Relaxed structures from a DFT study of a single Rh adatom at a B step (with a triangular microfacet), with Mg in every second site of its edge, of Rh(111)

They can include metastable forms and reference structures, such as a clean host or a free molecule. Learned potentials proposed many of the starting structures, and made any amorphous part.

A clean slab (Mg2Rh94, net moment 4.2 μB), relaxed in r2SCAN+rVV10 with the first 48 atoms held:
96
Lattice="10.7147 0 0 0 12.564 0 0 0 24.8" pbc="T T F"
Rh -0.001 4.569 2
Rh 2.678 4.569 2
Rh 5.357 4.569 2
Rh 8.035 4.569 2
Rh 1.339 6.853 2.404
Rh 4.017 6.853 2.404
Rh 6.696 6.853 2.404
Rh 9.375 6.853 2.404
Rh -0.001 9.137 2.808
Rh 2.678 9.137 2.808
Rh 5.357 9.137 2.808
Rh 8.035 9.137 2.808
Rh 1.339 11.422 3.212
Rh 4.017 11.422 3.212
Rh 6.696 11.422 3.212
Rh 9.375 11.422 3.212
Rh -0.001 1.142 3.615
Rh 2.678 1.142 3.615
Rh 5.357 1.142 3.615
Rh 8.035 1.142 3.615
Rh 1.339 3.427 4.019
Rh 4.017 3.427 4.019
Rh 6.696 3.427 4.019
Rh 9.375 3.427 4.019
Rh -0.001 5.711 4.423
Rh 2.678 5.711 4.423
Rh 5.357 5.711 4.423
Rh 8.035 5.711 4.423
Rh 1.339 7.995 4.827
Rh 4.017 7.995 4.827
Rh 6.696 7.995 4.827
Rh 9.375 7.995 4.827
Rh -0.001 10.28 5.231
Rh 2.678 10.28 5.231
Rh 5.357 10.28 5.231
Rh 8.035 10.28 5.231
Rh 1.339 0 5.634
Rh 4.017 0 5.634
Rh 6.696 0 5.634
Rh 9.375 0 5.634
Rh -0.001 2.284 6.038
Rh 2.678 2.284 6.038
Rh 5.357 2.284 6.038
Rh 8.035 2.284 6.038
Rh 1.339 4.569 6.442
Rh 4.017 4.569 6.442
Rh 6.696 4.569 6.442
Rh 9.375 4.569 6.442
Rh 2.68 6.845 6.822
Rh 5.354 6.845 6.822
Rh 8.037 6.845 6.822
Rh 10.712 6.845 6.822
Rh 1.339 9.133 7.218
Rh 4.017 9.122 7.241
Rh 6.696 9.133 7.218
Rh 9.375 9.122 7.241
Rh 2.68 11.41 7.629
Rh 5.355 11.41 7.629
Rh 8.037 11.41 7.629
Rh 10.712 11.41 7.629
Rh 1.339 1.12 8.036
Rh 4.017 1.129 8.044
Rh 6.696 1.12 8.036
Rh 9.375 1.129 8.044
Rh 2.68 3.407 8.423
Rh 5.354 3.407 8.423
Rh 8.038 3.407 8.423
Rh 10.712 3.407 8.423
Rh 1.339 5.72 8.841
Rh 6.696 5.72 8.841
Rh 4.017 5.716 8.851
Rh 9.375 5.716 8.851
Rh 0.009 8.02 9.271
Rh 2.668 8.02 9.271
Rh 5.366 8.02 9.271
Rh 8.026 8.02 9.271
Rh 1.339 10.3 9.639
Rh 4.017 10.273 9.624
Rh 6.696 10.3 9.639
Rh 9.375 10.273 9.624
Rh -0.001 12.562 10.028
Rh 2.678 12.562 10.028
Rh 5.357 12.562 10.028
Rh 8.035 12.562 10.028
Rh 1.339 2.269 10.423
Rh 4.017 2.288 10.422
Rh 6.696 2.269 10.423
Rh 9.375 2.288 10.422
Rh 0.013 4.523 10.806
Rh 2.664 4.523 10.806
Rh 5.37 4.523 10.806
Rh 8.022 4.523 10.806
Rh 1.339 6.774 11.157
Rh 6.696 6.774 11.157
Mg 4.017 6.918 11.388
Mg 9.375 6.918 11.388

A clean slab (Mg2Rh94), relaxed in PBEsol with the first 48 atoms held:
96
Lattice="10.692 0 0 0 12.5375 0 0 0 24.7477" pbc="T T F"
Rh -0.001 4.559 1.996
Rh 2.672 4.559 1.996
Rh 5.345 4.559 1.996
Rh 8.018 4.559 1.996
Rh 1.336 6.839 2.399
Rh 4.009 6.839 2.399
Rh 6.682 6.839 2.399
Rh 9.355 6.839 2.399
Rh -0.001 9.118 2.802
Rh 2.672 9.118 2.802
Rh 5.345 9.118 2.802
Rh 8.018 9.118 2.802
Rh 1.336 11.398 3.205
Rh 4.009 11.398 3.205
Rh 6.682 11.398 3.205
Rh 9.355 11.398 3.205
Rh -0.001 1.14 3.608
Rh 2.672 1.14 3.608
Rh 5.345 1.14 3.608
Rh 8.018 1.14 3.608
Rh 1.336 3.419 4.011
Rh 4.009 3.419 4.011
Rh 6.682 3.419 4.011
Rh 9.355 3.419 4.011
Rh -0.001 5.699 4.414
Rh 2.672 5.699 4.414
Rh 5.345 5.699 4.414
Rh 8.018 5.699 4.414
Rh 1.336 7.978 4.817
Rh 4.009 7.978 4.817
Rh 6.682 7.978 4.817
Rh 9.355 7.978 4.817
Rh -0.001 10.258 5.22
Rh 2.672 10.258 5.22
Rh 5.345 10.258 5.22
Rh 8.018 10.258 5.22
Rh 1.336 0 5.622
Rh 4.009 0 5.622
Rh 6.682 0 5.622
Rh 9.355 0 5.622
Rh -0.001 2.28 6.026
Rh 2.672 2.28 6.026
Rh 5.345 2.28 6.026
Rh 8.018 2.28 6.026
Rh 1.336 4.559 6.429
Rh 4.009 4.559 6.429
Rh 6.682 4.559 6.429
Rh 9.355 4.559 6.429
Rh 2.675 6.83 6.804
Rh 5.343 6.83 6.804
Rh 8.021 6.83 6.804
Rh 10.689 6.83 6.804
Rh 1.336 9.113 7.201
Rh 4.009 9.104 7.219
Rh 6.682 9.113 7.201
Rh 9.355 9.104 7.219
Rh 2.674 11.389 7.608
Rh 5.344 11.389 7.608
Rh 8.02 11.389 7.608
Rh 10.69 11.389 7.608
Rh 1.336 1.119 8.016
Rh 4.009 1.128 8.025
Rh 6.682 1.119 8.016
Rh 9.355 1.128 8.025
Rh 2.675 3.399 8.404
Rh 5.343 3.399 8.404
Rh 8.021 3.399 8.404
Rh 10.689 3.399 8.404
Rh 1.336 5.706 8.82
Rh 4.009 5.704 8.831
Rh 6.682 5.706 8.82
Rh 9.355 5.704 8.831
Rh 0.009 8.004 9.243
Rh 2.663 8.004 9.243
Rh 5.355 8.004 9.243
Rh 8.009 8.004 9.243
Rh 1.336 10.279 9.607
Rh 4.009 10.255 9.595
Rh 6.682 10.279 9.607
Rh 9.355 10.255 9.595
Rh 0 0 9.998
Rh 2.672 0 9.998
Rh 5.346 0 9.998
Rh 8.018 0 9.998
Rh 1.336 2.261 10.391
Rh 4.009 2.286 10.394
Rh 6.682 2.261 10.391
Rh 9.355 2.286 10.394
Rh 0.015 4.511 10.775
Rh 2.657 4.511 10.775
Rh 5.361 4.511 10.775
Rh 8.003 4.511 10.775
Rh 1.336 6.755 11.122
Rh 6.682 6.755 11.122
Mg 4.009 6.902 11.373
Mg 9.355 6.902 11.373

A clean slab (Mg2Rh94), relaxed in RPBE with the first 48 atoms held:
96
Lattice="10.9002 0 0 0 12.7817 0 0 0 25.2295" pbc="T T F"
Rh -0.001 4.648 2.035
Rh 2.724 4.648 2.035
Rh 5.449 4.648 2.035
Rh 8.175 4.648 2.035
Rh 1.362 6.972 2.445
Rh 4.087 6.972 2.445
Rh 6.812 6.972 2.445
Rh 9.537 6.972 2.445
Rh -0.001 9.296 2.856
Rh 2.724 9.296 2.856
Rh 5.449 9.296 2.856
Rh 8.175 9.296 2.856
Rh 1.362 11.62 3.267
Rh 4.087 11.62 3.267
Rh 6.812 11.62 3.267
Rh 9.537 11.62 3.267
Rh -0.001 1.162 3.678
Rh 2.724 1.162 3.678
Rh 5.449 1.162 3.678
Rh 8.175 1.162 3.678
Rh 1.362 3.486 4.089
Rh 4.087 3.486 4.089
Rh 6.812 3.486 4.089
Rh 9.537 3.486 4.089
Rh -0.001 5.81 4.5
Rh 2.724 5.81 4.5
Rh 5.449 5.81 4.5
Rh 8.175 5.81 4.5
Rh 1.362 8.134 4.91
Rh 4.087 8.134 4.91
Rh 6.812 8.134 4.91
Rh 9.537 8.134 4.91
Rh -0.001 10.458 5.321
Rh 2.724 10.458 5.321
Rh 5.449 10.458 5.321
Rh 8.175 10.458 5.321
Rh 1.362 0 5.732
Rh 4.087 0 5.732
Rh 6.812 0 5.732
Rh 9.537 0 5.732
Rh -0.001 2.324 6.143
Rh 2.724 2.324 6.143
Rh 5.449 2.324 6.143
Rh 8.175 2.324 6.143
Rh 1.362 4.648 6.554
Rh 4.087 4.648 6.554
Rh 6.812 4.648 6.554
Rh 9.537 4.648 6.554
Rh 2.727 6.961 6.933
Rh 5.447 6.961 6.933
Rh 8.177 6.961 6.933
Rh 10.897 6.961 6.933
Rh 1.362 9.29 7.334
Rh 6.812 9.29 7.334
Rh 4.087 9.279 7.357
Rh 9.537 9.279 7.357
Rh 2.726 11.61 7.75
Rh 5.448 11.61 7.75
Rh 8.176 11.61 7.75
Rh 10.898 11.61 7.75
Rh 1.362 1.139 8.168
Rh 4.087 1.149 8.178
Rh 6.812 1.139 8.168
Rh 9.537 1.149 8.178
Rh 2.727 3.464 8.565
Rh 5.447 3.464 8.565
Rh 8.177 3.464 8.565
Rh 10.897 3.464 8.565
Rh 1.362 5.821 8.996
Rh 4.087 5.814 8.997
Rh 6.812 5.821 8.996
Rh 9.537 5.814 8.997
Rh 0.01 8.162 9.423
Rh 2.713 8.162 9.423
Rh 5.46 8.162 9.423
Rh 8.164 8.162 9.423
Rh 1.362 10.48 9.789
Rh 4.087 10.454 9.777
Rh 6.812 10.48 9.789
Rh 9.537 10.454 9.777
Rh 0 12.78 10.191
Rh 2.724 12.78 10.191
Rh 5.45 12.78 10.191
Rh 8.174 12.78 10.191
Rh 1.362 2.301 10.593
Rh 4.087 2.332 10.595
Rh 6.812 2.301 10.593
Rh 9.537 2.332 10.595
Rh 0.016 4.596 10.986
Rh 2.708 4.596 10.986
Rh 5.466 4.596 10.986
Rh 8.158 4.596 10.986
Rh 1.362 6.889 11.35
Rh 6.812 6.889 11.35
Mg 4.087 7.019 11.561
Mg 9.537 7.019 11.561
